Relaxed structures from a DFT study of SiHF3 adsorbed on Ir(211)

They can include metastable forms and reference structures, such as a clean host or a free molecule. Learned potentials proposed many of the starting structures, and made any amorphous part.

A slab (F3HIr72Si), relaxed in rev-vdW-DF2 with the first 36 atoms held:
77
Lattice="10.5678 0 0 -2.1136 10.3543 0 0 0 27.5" pbc="T T F"
Ir 9.511 0.863 6
Ir 7.397 2.589 6
Ir 5.284 4.314 6
Ir 3.17 6.04 6
Ir 1.057 7.766 6
Ir -1.057 9.492 6
Ir 3.523 0 6.788
Ir 1.409 1.726 6.788
Ir -0.705 3.451 6.788
Ir 7.75 5.177 6.788
Ir 5.636 6.903 6.788
Ir 3.523 8.629 6.788
Ir 5.988 0.863 7.575
Ir 3.875 2.589 7.575
Ir 1.761 4.314 7.575
Ir -0.352 6.04 7.575
Ir 8.102 7.766 7.575
Ir 5.988 9.492 7.575
Ir 0 0 8.363
Ir 8.454 1.726 8.363
Ir 6.341 3.451 8.363
Ir 4.227 5.177 8.363
Ir 2.114 6.903 8.363
Ir 0 8.629 8.363
Ir 2.466 0.863 9.151
Ir 0.352 2.589 9.151
Ir 8.806 4.314 9.151
Ir 6.693 6.04 9.151
Ir 4.579 7.766 9.151
Ir 2.466 9.492 9.151
Ir 7.045 0 9.938
Ir 4.932 1.726 9.938
Ir 2.818 3.451 9.938
Ir 0.705 5.177 9.938
Ir -1.409 6.903 9.938
Ir 7.045 8.629 9.938
Ir 9.496 0.845 10.719
Ir 7.383 2.57 10.719
Ir 5.27 4.295 10.719
Ir 3.155 6.022 10.718
Ir 1.041 7.748 10.718
Ir -1.071 9.473 10.719
Ir 1.387 1.698 11.455
Ir 9.841 3.425 11.454
Ir 7.728 5.15 11.454
Ir 5.613 6.875 11.455
Ir 3.5 8.601 11.454
Ir 1.387 10.328 11.454
Ir 5.993 0.869 12.253
Ir 3.877 2.595 12.256
Ir 1.767 4.317 12.256
Ir -0.348 6.045 12.254
Ir 8.106 7.771 12.254
Ir 5.993 9.496 12.254
Ir 8.453 1.725 13.149
Ir 4.226 5.176 13.147
Ir 2.112 6.9 13.149
Ir -0.001 8.627 13.149
Ir 8.453 10.353 13.149
Ir 6.339 3.449 13.151
Ir 2.454 0.848 13.777
Ir 0.34 2.575 13.777
Ir 8.794 4.3 13.777
Ir 6.682 6.026 13.777
Ir 4.568 7.753 13.777
Ir 2.454 9.476 13.776
Ir 4.873 1.647 14.497
Ir 2.762 3.382 14.501
Ir 0.639 5.105 14.498
Ir 9.098 6.828 14.499
Ir 6.985 8.554 14.499
Ir 4.87 10.28 14.498
H 5.797 5.032 16.666
F 3.978 6.755 17.004
F 3.482 4.251 17.3
Si 4.608 5.371 17.455
F 4.962 5.474 18.996

A slab (F3HIr72Si), relaxed in rev-vdW-DF2 with the first 36 atoms held:
77
Lattice="10.5678 0 0 -2.1136 10.3543 0 0 0 27.5" pbc="T T F"
Ir 9.511 0.863 6
Ir 7.397 2.589 6
Ir 5.284 4.314 6
Ir 3.17 6.04 6
Ir 1.057 7.766 6
Ir -1.057 9.492 6
Ir 3.523 0 6.788
Ir 1.409 1.726 6.788
Ir -0.705 3.451 6.788
Ir 7.75 5.177 6.788
Ir 5.636 6.903 6.788
Ir 3.523 8.629 6.788
Ir 5.988 0.863 7.575
Ir 3.875 2.589 7.575
Ir 1.761 4.314 7.575
Ir -0.352 6.04 7.575
Ir 8.102 7.766 7.575
Ir 5.988 9.492 7.575
Ir 0 0 8.363
Ir 8.454 1.726 8.363
Ir 6.341 3.451 8.363
Ir 4.227 5.177 8.363
Ir 2.114 6.903 8.363
Ir 0 8.629 8.363
Ir 2.466 0.863 9.151
Ir 0.352 2.589 9.151
Ir 8.806 4.314 9.151
Ir 6.693 6.04 9.151
Ir 4.579 7.766 9.151
Ir 2.466 9.492 9.151
Ir 7.045 0 9.938
Ir 4.932 1.726 9.938
Ir 2.818 3.451 9.938
Ir 0.705 5.177 9.938
Ir -1.409 6.903 9.938
Ir 7.045 8.629 9.938
Ir 9.496 0.844 10.718
Ir 7.383 2.57 10.719
Ir 5.268 4.296 10.718
Ir 3.155 6.022 10.718
Ir 1.042 7.748 10.719
Ir -1.072 9.473 10.719
Ir 1.387 1.699 11.454
Ir 9.841 3.424 11.454
Ir 7.727 5.149 11.455
Ir 5.614 6.876 11.454
Ir 3.501 8.602 11.454
Ir 1.387 10.327 11.455
Ir 5.99 0.869 12.256
Ir 3.88 2.592 12.257
Ir 1.766 4.32 12.254
Ir -0.348 6.046 12.254
Ir 8.106 7.771 12.254
Ir 5.993 9.497 12.254
Ir 6.34 3.45 13.147
Ir 4.225 5.175 13.149
Ir 2.112 6.902 13.149
Ir -0.002 8.627 13.149
Ir 8.453 10.353 13.149
Ir 8.452 1.724 13.151
Ir 2.454 0.849 13.777
Ir 0.34 2.574 13.777
Ir 8.796 4.3 13.777
Ir 6.681 6.027 13.777
Ir 4.568 7.75 13.776
Ir 2.454 9.476 13.777
Ir 4.875 1.656 14.501
Ir 2.753 3.379 14.498
Ir 0.644 5.103 14.499
Ir 9.099 6.829 14.499
Ir 6.984 8.555 14.499
Ir 4.873 10.276 14.497
H 7.945 3.317 16.662
F 6.119 5.033 17.003
F 5.635 2.528 17.303
Si 6.756 3.652 17.455
F 7.115 3.759 18.994

A slab (F3HIr72Si), relaxed in rev-vdW-DF2 with the first 36 atoms held:
77
Lattice="10.5678 0 0 -2.1136 10.3543 0 0 0 27.5" pbc="T T F"
Ir 9.511 0.863 6
Ir 7.397 2.589 6
Ir 5.284 4.314 6
Ir 3.17 6.04 6
Ir 1.057 7.766 6
Ir -1.057 9.492 6
Ir 3.523 0 6.788
Ir 1.409 1.726 6.788
Ir -0.705 3.451 6.788
Ir 7.75 5.177 6.788
Ir 5.636 6.903 6.788
Ir 3.523 8.629 6.788
Ir 5.988 0.863 7.575
Ir 3.875 2.589 7.575
Ir 1.761 4.314 7.575
Ir -0.352 6.04 7.575
Ir 8.102 7.766 7.575
Ir 5.988 9.492 7.575
Ir 0 0 8.363
Ir 8.454 1.726 8.363
Ir 6.341 3.451 8.363
Ir 4.227 5.177 8.363
Ir 2.114 6.903 8.363
Ir 0 8.629 8.363
Ir 2.466 0.863 9.151
Ir 0.352 2.589 9.151
Ir 8.806 4.314 9.151
Ir 6.693 6.04 9.151
Ir 4.579 7.766 9.151
Ir 2.466 9.492 9.151
Ir 7.045 0 9.938
Ir 4.932 1.726 9.938
Ir 2.818 3.451 9.938
Ir 0.705 5.177 9.938
Ir -1.409 6.903 9.938
Ir 7.045 8.629 9.938
Ir 9.496 0.845 10.72
Ir 7.383 2.571 10.719
Ir 5.269 4.296 10.719
Ir 3.155 6.022 10.719
Ir 1.042 7.747 10.719
Ir -1.071 9.473 10.719
Ir 1.387 1.698 11.453
Ir 9.841 3.425 11.453
Ir 7.727 5.15 11.453
Ir 5.614 6.876 11.454
Ir 3.501 8.601 11.454
Ir 1.387 10.327 11.453
Ir 5.993 0.868 12.254
Ir 3.878 2.594 12.254
Ir 1.766 4.32 12.257
Ir -0.347 6.044 12.255
Ir 8.106 7.771 12.254
Ir 5.993 9.496 12.254
Ir 6.339 3.449 13.149
Ir 4.226 5.176 13.149
Ir 2.112 6.902 13.149
Ir -0.002 8.626 13.149
Ir 8.452 1.724 13.151
Ir 8.453 10.352 13.151
Ir 2.455 0.846 13.775
Ir 0.34 2.573 13.776
Ir 8.792 4.3 13.775
Ir 6.681 6.025 13.776
Ir 4.568 7.751 13.777
Ir 2.454 9.477 13.776
Ir 4.872 1.649 14.498
Ir 2.76 3.375 14.5
Ir 0.641 5.104 14.5
Ir 9.096 6.83 14.498
Ir 6.984 8.554 14.499
Ir 4.871 10.279 14.499
H -0.315 1.725 16.758
F 1.965 2.508 17.521
F -0.037 4.117 17.527
Si 0.388 2.595 17.71
F 0.058 2.178 19.202

A slab (F3HIr72Si), relaxed in rev-vdW-DF2 with the first 36 atoms held:
77
Lattice="10.5678 0 0 -2.1136 10.3543 0 0 0 27.5" pbc="T T F"
Ir 9.511 0.863 6
Ir 7.397 2.589 6
Ir 5.284 4.314 6
Ir 3.17 6.04 6
Ir 1.057 7.766 6
Ir -1.057 9.492 6
Ir 3.523 0 6.788
Ir 1.409 1.726 6.788
Ir -0.705 3.451 6.788
Ir 7.75 5.177 6.788
Ir 5.636 6.903 6.788
Ir 3.523 8.629 6.788
Ir 5.988 0.863 7.575
Ir 3.875 2.589 7.575
Ir 1.761 4.314 7.575
Ir -0.352 6.04 7.575
Ir 8.102 7.766 7.575
Ir 5.988 9.492 7.575
Ir 0 0 8.363
Ir 8.454 1.726 8.363
Ir 6.341 3.451 8.363
Ir 4.227 5.177 8.363
Ir 2.114 6.903 8.363
Ir 0 8.629 8.363
Ir 2.466 0.863 9.151
Ir 0.352 2.589 9.151
Ir 8.806 4.314 9.151
Ir 6.693 6.04 9.151
Ir 4.579 7.766 9.151
Ir 2.466 9.492 9.151
Ir 7.045 0 9.938
Ir 4.932 1.726 9.938
Ir 2.818 3.451 9.938
Ir 0.705 5.177 9.938
Ir -1.409 6.903 9.938
Ir 7.045 8.629 9.938
Ir 9.496 0.845 10.719
Ir 7.383 2.57 10.718
Ir 5.269 4.296 10.719
Ir 3.155 6.022 10.718
Ir 1.042 7.748 10.719
Ir -1.071 9.473 10.719
Ir 1.387 1.699 11.454
Ir 9.842 3.424 11.454
Ir 7.727 5.15 11.454
Ir 5.614 6.875 11.454
Ir 3.5 8.602 11.454
Ir 1.387 10.327 11.454
Ir 5.992 0.869 12.255
Ir 3.878 2.593 12.256
Ir 1.767 4.319 12.255
Ir -0.348 6.045 12.254
Ir 8.107 7.771 12.253
Ir 5.993 9.497 12.254
Ir 8.453 1.724 13.15
Ir 6.34 3.45 13.147
Ir 4.226 5.176 13.147
Ir 2.112 6.901 13.15
Ir -0.001 8.628 13.15
Ir -2.114 10.353 13.15
Ir 2.455 0.849 13.776
Ir 0.339 2.575 13.776
Ir 8.795 4.3 13.777
Ir 6.682 6.027 13.778
Ir 4.568 7.751 13.777
Ir 2.455 9.476 13.776
Ir 4.874 1.653 14.5
Ir 2.758 3.381 14.5
Ir 0.641 5.104 14.498
Ir 9.099 6.829 14.499
Ir 6.985 8.555 14.499
Ir 4.873 10.277 14.498
H 6.07 5.269 16.592
F 5.758 2.86 17.29
F 3.77 4.484 17.285
Si 5.342 4.38 17.508
F 5.641 4.75 19.019

A slab (F3HIr72Si), relaxed in rev-vdW-DF2 with the first 36 atoms held:
77
Lattice="10.5678 0 0 -2.1136 10.3543 0 0 0 27.5" pbc="T T F"
Ir 9.511 0.863 6
Ir 7.397 2.589 6
Ir 5.284 4.314 6
Ir 3.17 6.04 6
Ir 1.057 7.766 6
Ir -1.057 9.492 6
Ir 3.523 0 6.788
Ir 1.409 1.726 6.788
Ir -0.705 3.451 6.788
Ir 7.75 5.177 6.788
Ir 5.636 6.903 6.788
Ir 3.523 8.629 6.788
Ir 5.988 0.863 7.575
Ir 3.875 2.589 7.575
Ir 1.761 4.314 7.575
Ir -0.352 6.04 7.575
Ir 8.102 7.766 7.575
Ir 5.988 9.492 7.575
Ir 0 0 8.363
Ir 8.454 1.726 8.363
Ir 6.341 3.451 8.363
Ir 4.227 5.177 8.363
Ir 2.114 6.903 8.363
Ir 0 8.629 8.363
Ir 2.466 0.863 9.151
Ir 0.352 2.589 9.151
Ir 8.806 4.314 9.151
Ir 6.693 6.04 9.151
Ir 4.579 7.766 9.151
Ir 2.466 9.492 9.151
Ir 7.045 0 9.938
Ir 4.932 1.726 9.938
Ir 2.818 3.451 9.938
Ir 0.705 5.177 9.938
Ir -1.409 6.903 9.938
Ir 7.045 8.629 9.938
Ir 9.496 0.845 10.719
Ir 7.383 2.57 10.719
Ir 5.27 4.295 10.719
Ir 3.155 6.022 10.718
Ir 1.042 7.748 10.718
Ir -1.071 9.473 10.719
Ir 1.387 1.698 11.455
Ir 9.841 3.424 11.454
Ir 7.728 5.15 11.454
Ir 5.613 6.875 11.455
Ir 3.5 8.601 11.454
Ir 1.387 10.328 11.454
Ir 5.993 0.869 12.253
Ir 3.877 2.595 12.256
Ir 1.767 4.317 12.257
Ir -0.347 6.045 12.254
Ir 8.106 7.771 12.254
Ir 5.993 9.496 12.254
Ir 8.453 1.725 13.149
Ir 4.226 5.176 13.147
Ir 2.112 6.9 13.149
Ir -0.001 8.627 13.149
Ir 8.453 10.353 13.149
Ir 6.339 3.449 13.151
Ir 2.454 0.848 13.777
Ir 0.34 2.575 13.777
Ir 8.794 4.3 13.777
Ir 6.682 6.026 13.777
Ir 4.568 7.753 13.777
Ir 2.454 9.475 13.776
Ir 4.873 1.647 14.497
Ir 2.761 3.382 14.501
Ir 0.64 5.105 14.498
Ir 9.098 6.828 14.499
Ir 6.985 8.554 14.499
Ir 4.87 10.28 14.499
H 5.838 5.034 16.672
F 3.997 6.734 17.005
F 3.531 4.225 17.3
Si 4.642 5.358 17.458
F 4.991 5.466 19
